Relaxed structures from a DFT study of interstitial H in amorphous InGaZnO4

They can include metastable forms and reference structures, such as a clean host or a free molecule. Learned potentials proposed many of the starting structures, and made any amorphous part.

A periodic cell (24 Ga, 1 H, 24 In, 96 O and 24 Zn atoms, charge -1), relaxed in HSE06:
169
Lattice="12.9318 0 0 0 12.9318 0 0 0 12.9318" pbc="T T T"
O 10.549 7.868 0
In 7.781 3.55 0.124
O 11.22 1.703 0.157
O 0.128 6.364 0.223
O 4.635 8.649 0.159
Zn 2.77 9.116 0.205
O 7.973 1.439 0.445
Zn 11.131 6.091 0.357
In 6.414 7.197 0.366
O 2.42 1.684 0.625
O 1.526 12.016 0.61
Ga 1.571 3.323 0.709
O 7.791 5.599 0.679
O 5.036 1.067 0.828
Ga 3.287 5.577 0.882
O 1.119 9.181 1.037
Ga 0.202 10.819 1.046
In 5.606 10.238 1.151
O 4.987 5.912 1.351
In 11.07 3.37 1.519
Ga 0.559 7.525 1.567
Ga 8.65 11.559 1.59
Zn 10.406 8.619 1.751
O 0.18 3.742 1.858
O 6.832 8.696 1.882
O 6.831 11.881 1.858
Zn 1.808 0.394 1.993
O 8.946 3.362 1.976
O 2.699 4.161 2.109
O 10.782 5.416 2.202
H 0.244 1.137 2.308
O 1.944 6.537 2.301
O 4.116 11.189 2.326
O 9.522 10.18 2.425
In 8.705 5.466 2.529
O 9.615 12.875 2.473
In 8.355 1.504 2.727
O 12.193 8.069 2.768
O 12.55 11.026 2.764
In 5.097 0.117 2.866
Zn 5.322 5.318 3.097
O 9.351 7.454 3.103
Ga 1.202 4.72 3.216
O 6.407 1.718 3.273
O 3.028 0.789 3.409
Zn 10.836 11.653 3.486
In 7.993 8.966 3.561
Ga 0.003 2.016 3.705
Zn 3.202 2.741 3.704
O 11.194 2.651 3.67
O 2.353 8.955 3.739
O 7.134 4.992 3.822
Ga 2.836 7.214 3.821
Zn 0.399 9.585 3.8
In 11.148 6.586 3.948
Ga 3.598 10.366 3.889
O 4.623 6.902 4.059
O 1.368 3.126 4.229
O 4.591 3.884 4.285
O 12.794 5.409 4.367
O 5.2 9.655 4.412
In 6.457 3.099 4.824
O 2.338 5.727 4.83
O 0.256 0.614 4.853
O 9.52 5.12 4.899
O 8.585 2.226 4.956
Ga 10.113 3.294 5.021
O 8.151 10.321 5.042
O 2.532 11.368 4.996
O 5.343 12.477 4.958
Ga 2.031 0.19 5.066
O 7.225 7.549 5.237
Ga 5.396 8.111 5.362
O 10.662 11.937 5.37
Ga 7.673 5.731 5.553
Zn 6.394 10.974 5.565
Zn 4.206 5.465 5.69
O 0.221 9.546 5.689
Ga 0.873 5.384 5.94
O 11.231 7.179 5.949
O 3.081 1.387 5.986
O 6.238 4.773 6.303
Ga 9.369 11.095 6.405
Zn 12.115 12.73 6.351
Zn 8.138 1.196 6.606
Zn 1.595 10.62 6.574
In 4.865 0.556 6.674
O 6.328 2.082 6.697
O 4.391 7.291 6.656
Ga 12.612 8.163 6.686
O 10.634 3.498 6.758
O 7.811 12.202 6.829
O 0.667 3.84 6.898
O 6.019 9.451 6.943
In 10.421 5.6 7.035
O 1.034 12.452 7.065
O 0.829 6.737 7.168
In 7.85 8.394 7.183
O 9.585 9.388 7.175
In 2.364 2.742 7.315
O 3.487 4.519 7.274
O 8.46 6.178 7.261
In 5.372 3.712 7.954
O 2.561 9.919 8.039
O 11.812 1.034 8.145
In 4.307 8.833 8.067
O 10.324 11.647 8.086
In 12.14 3.201 8.281
O 4.189 1.986 8.388
O 12.403 8.678 8.428
O 5.181 12.436 8.422
O 8.596 1.139 8.659
O 11.553 5.264 8.698
Zn 2.927 5.803 8.672
Zn 10.762 9.789 8.713
In 7.192 12.324 8.857
In 0.748 0.133 9.004
Ga 10.289 0.313 8.96
Zn 12.843 6.643 9.042
O 1.297 2.281 9.061
O 7.346 7.798 9.098
Zn 7.846 5.921 9.219
O 3.135 7.538 9.323
O 6.725 4.212 9.485
In 1.302 9.429 9.619
Ga 4.489 0.76 9.79
O 4.03 4.47 9.826
O 0.203 11.203 9.792
Zn 7.585 2.316 9.975
O 5.155 9.359 9.996
O 7.763 10.739 9.956
O 1.331 5.422 10.099
O 11.271 2.963 10.202
Ga 6.959 9.118 10.321
O 3.128 12.433 10.301
O 6.336 0.81 10.49
O 9.33 5.911 10.466
In 2.283 3.518 10.59
O 10.231 9.329 10.555
O 0.253 7.9 10.78
O 10.325 12.768 10.764
Ga 10.107 4.296 10.889
Ga 5.472 4.67 10.93
Zn 4.161 10.857 10.902
O 0.246 0.656 11.114
In 4.106 7.804 11.12
O 3.6 1.846 11.171
O 8.698 3.134 11.25
Zn 9.3 10.916 11.163
Zn 12.069 11.907 11.25
O 2.689 9.583 11.251
O 5.634 6.405 11.412
Zn 9.257 7.657 11.382
Ga 12.201 2.218 11.622
Ga 1.118 6.488 11.606
Zn 11.763 8.905 11.723
O 7.558 8.455 11.921
In 2.159 0.302 11.964
O 0.71 3.287 11.983
O 5.816 3.445 12.261
O 5.431 11.335 12.285
Zn 9.646 0.741 12.508
O 2.707 6.826 12.488
In 6.551 0.077 12.647
O 3.159 4.071 12.607
O 10.786 4.402 12.574
O 11.904 10.634 12.657
O 8.661 11.868 12.711
Ga 4.269 2.454 12.839

A periodic cell (24 Ga, 1 H, 24 In, 96 O and 24 Zn atoms, charge -1), relaxed in r2SCAN:
169
Lattice="12.9318 0 0 0 12.9318 0 0 0 12.9318" pbc="T T T"
O 11.077 1.622 0.117
In 7.801 3.574 0.112
O 4.443 8.712 0.205
Zn 2.738 9.692 0.174
O 7.87 1.481 0.31
O 0.12 6.194 0.313
Zn 11.091 6.069 0.404
In 6.348 7.161 0.367
O 1.846 11.57 0.379
O 2.228 1.327 0.679
O 7.788 5.617 0.676
O 4.966 0.984 0.798
Ga 1.496 2.987 0.846
Ga 3.238 5.418 0.807
O 1.057 9.054 0.831
Ga 0.231 10.735 1
In 5.617 10.221 1.101
H 11.058 0.258 1.303
O 4.926 5.795 1.309
In 10.958 3.277 1.551
Ga 0.585 7.476 1.551
Zn 10.363 8.686 1.714
Ga 8.918 11.826 1.688
O 6.786 11.86 1.806
Zn 2.61 12.704 1.808
O 6.672 8.586 1.909
O 10.823 12.428 1.872
O 0.023 2.839 1.981
O 8.878 3.325 2.01
O 2.405 4.165 2.021
O 10.83 5.341 2.243
O 9.314 10.148 2.281
O 4.03 11.27 2.305
O 1.984 6.592 2.392
In 8.709 5.449 2.543
In 8.355 1.341 2.746
O 12.219 8.09 2.763
O 0.167 11.065 2.779
In 5.286 0.143 2.893
Zn 5.327 5.341 3.076
O 9.363 7.457 3.061
O 6.363 1.89 3.188
O 3.11 0.759 3.384
Ga 1.452 4.913 3.437
In 7.96 9.002 3.476
Zn 11.705 12.187 3.609
Ga 12.906 2.331 3.784
O 11.106 2.683 3.839
O 7.109 5.043 3.833
Ga 2.939 7.326 3.826
O 2.41 9.037 3.785
Zn 0.442 9.479 3.809
Zn 3.252 2.615 3.892
In 11.149 6.603 3.941
Ga 3.638 10.443 3.93
O 4.697 6.947 4.038
O 0.244 0.591 4.303
O 4.516 3.954 4.283
O 1.455 3.246 4.366
O 12.829 5.426 4.379
O 5.26 9.725 4.364
In 6.432 3.147 4.822
Ga 1.949 0.203 4.92
O 9.492 5.17 4.942
O 2.358 5.859 4.905
O 8.159 10.302 5.036
O 5.431 12.518 4.956
O 8.48 2.296 5.079
Ga 10.011 3.324 5.142
O 2.639 11.45 5.092
O 7.247 7.599 5.235
O 10.739 12.008 5.268
Ga 5.434 8.184 5.357
Ga 7.653 5.779 5.562
Zn 6.439 11.012 5.607
Zn 4.243 5.518 5.729
O 0.196 9.599 5.696
O 2.976 1.439 5.889
Ga 0.847 5.473 6.014
O 11.237 7.201 5.954
O 6.198 4.826 6.315
Ga 9.402 11.115 6.255
In 4.758 0.562 6.631
Zn 8.061 1.216 6.638
O 4.359 7.354 6.601
Zn 1.579 10.687 6.558
Zn 11.933 12.561 6.646
O 6.23 2.097 6.703
Ga 12.569 8.23 6.716
O 7.851 12.195 6.823
O 10.571 3.545 6.868
O 0.607 3.91 6.934
O 6.006 9.483 6.937
O 0.928 12.562 6.915
In 10.394 5.65 7.079
O 0.793 6.809 7.241
In 7.875 8.458 7.182
O 9.62 9.471 7.178
In 2.308 2.783 7.298
O 3.444 4.562 7.285
O 8.428 6.235 7.283
O 10.477 11.747 7.94
In 5.329 3.711 7.957
O 2.518 9.952 8.015
In 4.262 8.823 8.072
O 11.813 1.098 8.2
O 4.097 1.964 8.334
In 12.122 3.249 8.351
O 5.13 12.395 8.366
O 12.34 8.721 8.463
O 8.553 1.16 8.649
Zn 10.734 9.889 8.746
O 11.482 5.309 8.788
Zn 2.866 5.765 8.759
In 7.155 12.321 8.847
Ga 10.253 0.372 8.929
In 0.811 0.141 8.979
O 1.283 2.292 9.082
Zn 12.79 6.663 9.092
O 7.369 7.843 9.108
Zn 7.828 5.958 9.22
O 3.065 7.531 9.331
O 6.71 4.257 9.469
In 1.23 9.411 9.577
Ga 4.438 0.735 9.717
O 0.118 11.218 9.687
O 3.996 4.423 9.849
Zn 7.501 2.34 9.982
O 5.11 9.347 9.987
O 7.743 10.754 9.987
O 1.263 5.315 10.105
O 2.965 12.434 10.075
O 11.304 2.992 10.272
Ga 6.913 9.13 10.338
O 6.282 0.805 10.415
O 9.262 5.921 10.531
O 10.215 9.374 10.579
In 2.259 3.459 10.674
Zn 4.096 10.891 10.72
O 10.252 12.766 10.698
O 0.212 7.806 10.792
Ga 10.1 4.313 10.897
Ga 5.46 4.73 10.903
O 0.199 0.619 11.123
O 3.598 1.732 11.162
O 8.731 3.071 11.208
In 3.953 7.849 11.202
O 2.625 9.631 11.152
Zn 11.985 11.895 11.177
Zn 9.24 10.889 11.279
O 5.572 6.466 11.399
Zn 9.216 7.676 11.424
Ga 1.033 6.365 11.641
Ga 12.183 2.171 11.678
Zn 11.771 8.887 11.719
In 2.13 0.198 11.883
O 7.515 8.496 11.958
O 0.679 3.245 12.121
Zn 9.455 0.905 12.222
O 5.871 3.443 12.154
O 5.286 11.341 12.203
O 2.683 6.581 12.403
O 10.683 4.38 12.635
O 11.937 10.634 12.604
In 6.552 12.913 12.641
Ga 4.412 2.395 12.745
O 3.199 3.823 12.665
O 8.638 11.942 12.745
O 10.566 7.85 12.93

A periodic cell (24 Ga, 1 H, 24 In, 96 O and 24 Zn atoms, charge -1), relaxed in HSE06:
169
Lattice="12.9318 0 0 0 12.9318 0 0 0 12.9318" pbc="T T T"
O 11.052 1.637 0.106
In 7.722 3.539 0.152
O 4.488 8.699 0.188
Zn 2.774 9.677 0.153
O 7.82 1.462 0.307
O 0.141 6.254 0.301
Zn 11.13 6.073 0.419
In 6.344 7.146 0.364
O 1.91 11.607 0.36
O 2.269 1.396 0.584
O 7.754 5.581 0.698
O 4.886 0.911 0.801
Ga 1.458 3.011 0.822
Ga 3.253 5.408 0.774
O 1.127 9.087 0.896
Ga 0.313 10.771 1.015
In 5.651 10.189 1.125
H 11.037 0.271 1.313
O 4.919 5.8 1.314
In 10.938 3.277 1.546
Ga 0.612 7.504 1.561
Zn 2.92 12.798 1.621
Zn 10.389 8.687 1.721
Ga 8.915 11.822 1.701
O 6.808 11.838 1.832
O 6.689 8.561 1.923
O 10.804 12.444 1.877
O 12.929 2.811 1.952
O 8.869 3.316 2.004
O 2.364 4.194 1.98
O 10.82 5.335 2.248
O 9.314 10.138 2.273
O 4.092 11.255 2.322
O 1.969 6.606 2.432
In 8.712 5.445 2.538
In 8.389 1.343 2.803
O 12.218 8.083 2.755
O 0.131 11.053 2.784
In 5.38 0.099 2.96
Zn 5.342 5.372 3.081
O 9.371 7.444 3.063
O 6.38 1.88 3.204
O 3.191 0.798 3.32
Ga 1.452 4.937 3.432
In 7.988 8.99 3.476
Zn 11.7 12.191 3.607
Ga 12.903 2.336 3.76
Zn 3.265 2.656 3.841
O 11.109 2.694 3.847
O 7.124 5.046 3.834
O 2.411 9.035 3.81
Zn 0.443 9.488 3.817
In 11.156 6.603 3.936
Ga 2.934 7.328 3.855
Ga 3.628 10.44 3.933
O 4.691 6.953 4.05
O 0.275 0.603 4.27
O 1.46 3.251 4.313
O 4.536 3.967 4.268
O 12.83 5.43 4.381
O 5.233 9.722 4.404
Ga 2.014 0.234 4.753
In 6.435 3.16 4.818
O 9.493 5.178 4.943
O 2.357 5.85 4.915
O 8.146 10.311 5.008
O 5.432 12.503 4.993
O 8.481 2.311 5.093
Ga 10.012 3.338 5.146
O 2.619 11.479 5.059
O 7.25 7.596 5.25
O 10.717 12 5.264
Ga 5.439 8.175 5.367
Ga 7.659 5.777 5.565
Zn 6.429 10.982 5.635
Zn 4.244 5.512 5.737
O 0.205 9.612 5.7
O 2.95 1.416 5.871
O 11.246 7.218 5.939
Ga 0.843 5.465 6.016
Ga 9.377 11.108 6.24
O 6.211 4.811 6.316
In 4.732 0.574 6.628
Zn 8.031 1.212 6.641
O 4.369 7.345 6.606
Zn 1.58 10.737 6.564
O 6.206 2.098 6.679
Ga 12.585 8.241 6.709
Zn 11.904 12.518 6.653
O 7.854 12.19 6.832
O 10.568 3.577 6.863
O 0.611 3.895 6.921
O 6.009 9.455 6.96
O 0.858 12.535 6.997
In 10.397 5.678 7.06
O 0.795 6.817 7.221
In 7.863 8.432 7.201
O 9.578 9.478 7.179
In 2.295 2.756 7.287
O 3.449 4.524 7.277
O 8.433 6.226 7.286
In 5.322 3.691 7.949
O 2.506 9.91 7.998
O 10.472 11.744 7.953
In 4.252 8.806 8.075
O 11.747 1.137 8.218
O 4.084 1.948 8.316
In 12.095 3.284 8.341
O 5.138 12.409 8.336
O 12.352 8.754 8.45
O 8.518 1.143 8.667
O 11.515 5.347 8.73
Zn 10.713 9.87 8.738
Zn 2.887 5.741 8.758
In 7.135 12.31 8.844
Ga 10.216 0.363 8.938
In 0.679 0.193 8.979
O 1.261 2.299 9.069
Zn 12.814 6.691 9.08
O 7.391 7.828 9.123
Zn 7.822 5.933 9.23
O 3.13 7.493 9.329
O 6.68 4.226 9.473
In 1.231 9.465 9.585
Ga 4.43 0.721 9.71
O 3.983 4.391 9.841
O 0.151 11.257 9.761
Zn 7.485 2.32 10.018
O 5.122 9.326 9.981
O 7.723 10.749 9.98
O 1.273 5.337 10.114
O 3.048 12.389 10.135
O 11.268 3.036 10.263
Ga 6.917 9.115 10.339
O 6.257 0.78 10.424
O 9.272 5.915 10.525
O 10.217 9.39 10.59
In 2.233 3.467 10.662
O 10.231 12.76 10.706
O 0.228 7.843 10.78
Zn 4.138 10.859 10.766
Ga 10.056 4.31 10.948
Ga 5.428 4.68 10.917
O 0.159 0.661 11.123
O 3.554 1.744 11.12
O 2.649 9.591 11.142
In 3.982 7.825 11.193
Zn 11.963 11.912 11.219
O 8.682 3.096 11.258
Zn 9.212 10.903 11.267
O 5.565 6.413 11.415
Zn 9.226 7.675 11.425
Ga 1.052 6.41 11.629
Ga 12.142 2.222 11.673
Zn 11.771 8.908 11.732
In 2.082 0.201 11.824
O 7.509 8.463 11.953
O 0.656 3.269 12.101
O 5.813 3.393 12.18
O 5.347 11.287 12.243
Zn 9.433 0.882 12.264
O 2.691 6.605 12.411
O 3.191 3.841 12.633
O 10.739 4.382 12.639
O 12.008 10.641 12.631
Ga 4.322 2.342 12.738
In 6.533 12.894 12.669
O 8.632 11.937 12.762
O 10.572 7.847 12.929

A periodic cell (24 Ga, 24 In, 96 O and 24 Zn atoms), relaxed in r2SCAN:
168
Lattice="12.9318 0 0 0 12.9318 0 0 0 12.9318" pbc="T T T"
O 11.137 1.619 0.115
In 7.768 3.515 0.143
O 4.437 8.721 0.225
Zn 2.721 9.682 0.193
O 0.143 6.216 0.3
Zn 11.124 6.054 0.378
In 6.368 7.145 0.376
O 1.787 11.639 0.436
O 7.944 1.408 0.488
O 2.396 1.414 0.621
O 7.782 5.573 0.689
O 5.023 0.98 0.842
Ga 1.522 3.023 0.819
Ga 3.246 5.45 0.814
O 1.049 9.113 0.903
Ga 0.179 10.766 0.974
In 5.613 10.211 1.126
O 4.934 5.817 1.326
In 11.026 3.269 1.509
Ga 0.601 7.486 1.549
Ga 8.718 11.567 1.613
Zn 10.433 8.586 1.717
Zn 2.661 12.766 1.779
O 6.712 8.602 1.908
O 6.85 11.838 1.893
O 0.078 2.832 1.97
O 8.942 3.348 1.996
O 2.442 4.163 2.025
O 10.857 5.33 2.221
O 9.399 10.048 2.277
O 4.056 11.278 2.297
O 1.992 6.586 2.378
In 8.732 5.439 2.539
O 9.714 12.874 2.498
O 12.628 11.067 2.696
In 8.429 1.495 2.798
O 12.217 8.061 2.756
In 5.283 0.133 2.923
Zn 5.327 5.353 3.091
O 9.38 7.411 3.081
O 6.454 1.815 3.231
O 3.121 0.76 3.381
Ga 1.463 4.893 3.433
In 7.997 8.946 3.506
Zn 11.285 12.176 3.54
O 2.337 9.055 3.724
Ga 12.92 2.29 3.764
O 11.111 2.661 3.801
O 7.119 5.018 3.829
Ga 2.907 7.348 3.821
Zn 0.339 9.572 3.767
Zn 3.244 2.612 3.888
In 11.173 6.565 3.943
Ga 3.599 10.432 3.909
O 4.669 6.957 4.045
O 0.218 0.557 4.278
O 4.539 3.924 4.268
O 1.456 3.228 4.365
O 12.839 5.395 4.377
O 5.207 9.717 4.377
In 6.438 3.144 4.836
Ga 1.904 0.205 4.939
O 9.498 5.141 4.937
O 2.362 5.855 4.893
O 8.535 2.232 5.006
O 8.144 10.34 4.983
O 2.571 11.438 5.033
O 5.415 12.512 4.969
Ga 10.051 3.311 5.132
O 7.239 7.59 5.233
O 10.644 12.057 5.328
Ga 5.42 8.178 5.364
Ga 7.659 5.769 5.559
Zn 6.417 10.991 5.596
Zn 4.235 5.522 5.728
O 0.169 9.61 5.665
O 2.977 1.421 5.893
O 11.245 7.185 5.947
Ga 0.856 5.465 6.013
O 6.198 4.82 6.312
Ga 9.352 11.105 6.281
Zn 1.565 10.674 6.537
In 4.771 0.573 6.644
Zn 8.08 1.195 6.626
O 4.369 7.343 6.625
Zn 11.919 12.56 6.629
O 6.269 2.097 6.697
Ga 12.581 8.225 6.69
O 7.821 12.186 6.827
O 10.556 3.523 6.868
O 0.609 3.901 6.926
O 6.008 9.474 6.935
O 0.916 12.559 6.891
In 10.394 5.641 7.078
O 0.816 6.818 7.221
In 7.852 8.421 7.211
O 9.583 9.452 7.163
In 2.316 2.784 7.287
O 3.447 4.564 7.283
O 8.425 6.216 7.282
In 5.334 3.723 7.972
O 2.523 9.958 7.992
O 10.463 11.721 7.972
In 4.266 8.832 8.08
O 11.807 1.081 8.201
O 4.12 1.968 8.332
In 12.122 3.243 8.341
O 12.356 8.723 8.439
O 5.145 12.413 8.38
O 8.557 1.146 8.646
Zn 10.735 9.855 8.715
O 11.512 5.309 8.758
Zn 2.881 5.789 8.751
In 7.162 12.307 8.854
In 0.799 0.148 8.952
Ga 10.255 0.354 8.951
O 1.293 2.285 9.068
Zn 12.801 6.675 9.073
O 7.328 7.796 9.12
Zn 7.813 5.919 9.229
O 3.057 7.554 9.346
O 6.715 4.217 9.499
In 1.26 9.408 9.571
Ga 4.453 0.738 9.729
O 0.16 11.221 9.683
O 4.015 4.434 9.838
Zn 7.539 2.322 9.98
O 5.112 9.349 10.007
O 7.74 10.715 9.957
O 1.28 5.331 10.096
O 3.014 12.417 10.114
O 11.268 2.97 10.242
Ga 6.913 9.101 10.346
O 6.309 0.784 10.458
O 9.262 5.883 10.518
O 10.209 9.327 10.543
In 2.272 3.473 10.652
O 10.241 12.732 10.72
O 0.222 7.828 10.784
Zn 4.126 10.889 10.778
Ga 10.073 4.275 10.915
Ga 5.453 4.685 10.949
O 0.199 0.625 11.099
O 3.608 1.747 11.149
Zn 11.999 11.892 11.141
In 3.969 7.848 11.216
O 2.63 9.647 11.182
Zn 9.258 10.871 11.203
O 8.709 3.042 11.269
O 5.565 6.432 11.426
Zn 9.221 7.641 11.406
Ga 1.049 6.386 11.625
Ga 12.176 2.184 11.651
Zn 11.757 8.887 11.695
In 2.111 0.214 11.863
O 7.524 8.464 11.96
O 0.697 3.228 12.093
O 5.843 3.384 12.205
O 5.333 11.341 12.257
Zn 9.555 0.767 12.408
O 2.681 6.625 12.419
In 6.563 0.027 12.62
O 3.203 3.875 12.642
O 10.764 4.362 12.604
O 11.877 10.656 12.586
O 8.61 11.863 12.712
Ga 4.327 2.359 12.798
O 10.575 7.823 12.899
